Relaxed crystal structures

LiAgBa2O4 (P4/mmm), relaxed in r2SCAN+rVV10:
{"group": "P4/mmm", "cell": {"a": 5.845, "c": 3.69}, "sites": [["Li", "1a", 0, 0, 0], ["Ag", "1c", 0.5, 0.5, 0], ["Ba", "2e", 0, 0.5, 0.5], ["O", "4j", 0.2547, 0.2547, 0]]}

AgBa2IO6 (I4/m), relaxed in r2SCAN+rVV10:
{"group": "I4/m", "cell": {"a": 5.925, "c": 8.536}, "sites": [["I", "2a", 0, 0, 0], ["Ag", "2b", 0, 0, 0.5], ["Ba", "4d", 0, 0.5, 0.25], ["O", "4e", 0, 0, 0.2221], ["O", "8h", 0.2579, 0.189, 0]]}

AgBa2InO4 (P4/mmm), relaxed in r2SCAN+rVV10:
{"group": "P4/mmm", "cell": {"a": 4.142, "c": 8.554}, "sites": [["Ag", "1a", 0, 0, 0], ["In", "1b", 0, 0, 0.5], ["Ba", "2h", 0.5, 0.5, 0.2787], ["O", "2e", 0, 0.5, 0.5], ["O", "2g", 0, 0, 0.2349]]}

AgBa2NbO6 (I4/m), relaxed in r2SCAN+rVV10:
{"group": "I4/m", "cell": {"a": 5.593, "c": 9.127}, "sites": [["Nb", "2a", 0, 0, 0], ["Ag", "2b", 0, 0, 0.5], ["Ba", "4d", 0, 0.5, 0.25], ["O", "4e", 0, 0, 0.2143], ["O", "8h", 0.2865, 0.2119, 0]]}

AgBa2SbO6 (I4/m), relaxed in r2SCAN+rVV10:
{"group": "I4/m", "cell": {"a": 5.617, "c": 9.12}, "sites": [["Sb", "2a", 0, 0, 0], ["Ag", "2b", 0, 0, 0.5], ["Ba", "4d", 0, 0.5, 0.25], ["O", "4e", 0, 0, 0.2123], ["O", "8h", 0.2978, 0.202, 0]]}

AgBa2GaO5 (P4/mmm), relaxed in r2SCAN:
{"group": "P4/mmm", "cell": {"a": 5.806, "c": 3.834}, "sites": [["Ag", "1a", 0, 0, 0], ["Ba", "2e", 0, 0.5, 0.5], ["Ga", "1c", 0.5, 0.5, 0], ["O", "1d", 0.5, 0.5, 0.5], ["O", "4j", 0.2465, 0.2465, 0]]}

AgBa2GaO4 (P4/mmm), relaxed in r2SCAN+rVV10:
{"group": "P4/mmm", "cell": {"a": 3.937, "c": 8.36}, "sites": [["Ag", "1a", 0, 0, 0], ["Ba", "2h", 0.5, 0.5, 0.2759], ["Ga", "1b", 0, 0, 0.5], ["O", "2e", 0, 0.5, 0.5], ["O", "2g", 0, 0, 0.2423]]}

LiAgBaF6 (I-4), relaxed in r2SCAN+rVV10:
{"group": "I-4", "cell": {"a": 5.477, "c": 8.827}, "sites": [["Li", "2a", 0, 0, 0], ["Ag", "2b", 0, 0, 0.5], ["Ba", "2c", 0, 0.5, 0.25], ["F", "4e", 0, 0, 0.2206], ["F", "8g", 0.2985, 0.2113, 0.0034]]}

AgBa2AsO6 (I4/m), relaxed in r2SCAN:
{"group": "I4/m", "cell": {"a": 5.533, "c": 8.928}, "sites": [["As", "2a", 0, 0, 0], ["Ag", "2b", 0, 0, 0.5], ["Ba", "4d", 0, 0.5, 0.25], ["O", "4e", 0, 0, 0.1984], ["O", "8h", 0.2841, 0.1984, 0]]}
